Relaxed structures: Fm-3m Au(100) on Pnma AlO2H(100)

3 cells of Au(100) on 2 of AlO2H(100), with [011] along [010]; the film is strained by +0.0% and −2.5% in the plane and +1.9% along its normal. The learned potential PET-MAD placed the film on the substrate, for up to three pairs of terminations. DFT then relaxed up to 6 Å on each side of the interface, with the rest of the substrate held and the rest of the film rigid, and the same atoms of each slab alone.

The interface (Al16Au18H16O32), relaxed in r2SCAN+rVV10:
82
Lattice="2.834 0 0 0 8.719 0 0 0 44.8" pbc="T T F"
H 0.71 1.529 6.83
H 0.71 5.888 6.83
O 0.71 0.562 6.864
O 0.71 4.921 6.864
Al 2.126 4.172 7.869
Al 2.126 8.532 7.869
O 0.709 3.039 8.278
O 0.709 7.399 8.278
O 2.126 0.897 9.31
O 2.126 5.257 9.31
Al 0.709 1.977 9.78
Al 0.709 6.336 9.78
H 2.124 3.987 10.314
H 2.124 8.346 10.314
O 2.126 3.042 10.634
O 2.126 7.401 10.634
O 0.709 1.313 11.653
O 0.709 5.672 11.653
H 0.709 0.367 11.995
H 0.709 4.727 11.995
Al 2.126 2.384 12.49
Al 2.126 6.743 12.49
O 0.709 3.457 13.003
O 0.709 7.817 13.003
O 2.126 1.278 13.981
O 2.126 5.637 13.981
Al 0.709 0.204 14.495
Al 0.709 4.564 14.495
H 2.126 2.547 14.99
H 2.126 6.907 14.99
O 2.126 3.492 15.331
O 2.126 7.852 15.331
O 0.709 0.867 16.342
O 0.709 5.227 16.342
H 0.709 1.812 16.683
H 0.709 6.172 16.683
Al 2.126 4.155 17.178
Al 2.126 8.515 17.178
O 0.709 3.082 17.692
O 0.709 7.441 17.692
O 2.126 0.902 18.67
O 2.126 5.262 18.67
Al 0.709 1.976 19.183
Al 0.709 6.335 19.183
H 2.126 3.992 19.678
H 2.126 8.351 19.678
O 2.126 3.047 20.02
O 2.126 7.406 20.02
O 0.708 1.31 21.032
O 0.708 5.677 21.041
H 0.708 0.363 21.34
H 0.708 4.729 21.348
Al 2.124 2.38 21.878
Al 2.125 6.731 21.91
O 0.707 3.446 22.363
O 0.708 7.81 22.388
O 2.125 1.309 23.376
O 2.123 5.642 23.387
Al 0.708 0.191 23.815
Al 0.706 4.542 23.807
H 2.122 2.743 24.662
O 2.121 3.712 24.782
O 2.126 8.233 24.844
H 2.128 7.372 25.291
Au 2.001 0.544 27.494
Au 2.008 3.432 27.464
Au 1.99 6.303 27.501
Au 0.588 1.981 29.517
Au 0.582 4.859 29.542
Au 0.58 7.784 29.523
Au 1.999 0.52 31.598
Au 2 3.41 31.613
Au 1.997 6.327 31.599
Au 0.581 1.963 33.696
Au 0.581 4.87 33.696
Au 0.581 7.776 33.696
Au 1.994 0.502 35.808
Au 1.994 3.408 35.808
Au 1.994 6.315 35.808
Au 0.579 1.956 37.898
Au 0.579 4.863 37.898
Au 0.579 7.769 37.898

The strained slab of Fm-3m Au(100) alone (Au18), relaxed in r2SCAN+rVV10:
18
Lattice="2.834 0 0 0 8.719 0 0 0 24" pbc="T T F"
Au 1.979 0.514 6.846
Au 1.979 3.421 6.846
Au 1.979 6.327 6.846
Au 0.562 1.968 8.885
Au 0.562 4.874 8.885
Au 0.562 7.78 8.885
Au 1.979 0.515 10.957
Au 1.979 3.421 10.957
Au 1.979 6.328 10.957
Au 0.564 1.968 13.049
Au 0.564 4.875 13.049
Au 0.564 7.781 13.049
Au 1.977 0.507 15.16
Au 1.977 3.413 15.16
Au 1.977 6.319 15.16
Au 0.562 1.961 17.251
Au 0.562 4.868 17.251
Au 0.562 7.774 17.251
